Relaxed surfaces of SeBi2S2 (R-3m)

Miller indices refer to the conventional cell with roughly a = 4.0 Å, c = 28.3 Å. A slab's termination, or an adsorbate's site, needn't be the most stable one. Unless it was free, the lattice is the bulk crystal's, which may come from another functional.

A (0001) slab (4 Bi, 4 S and 2 Se atoms), relaxed in r2SCAN+rVV10:
10
Lattice="4.0652 0 0 -2.0326 3.5206 0 0 0 30.6963" pbc="T T F"
S 0 0 7.239
Bi 2.033 1.174 8.637
Se 0 2.347 10.606
Bi 0 0 12.569
S 2.033 1.174 13.971
S 0 2.347 16.725
Bi 0 0 18.128
Se 2.033 1.174 20.09
Bi 0 2.347 22.059
S 0 0 23.457
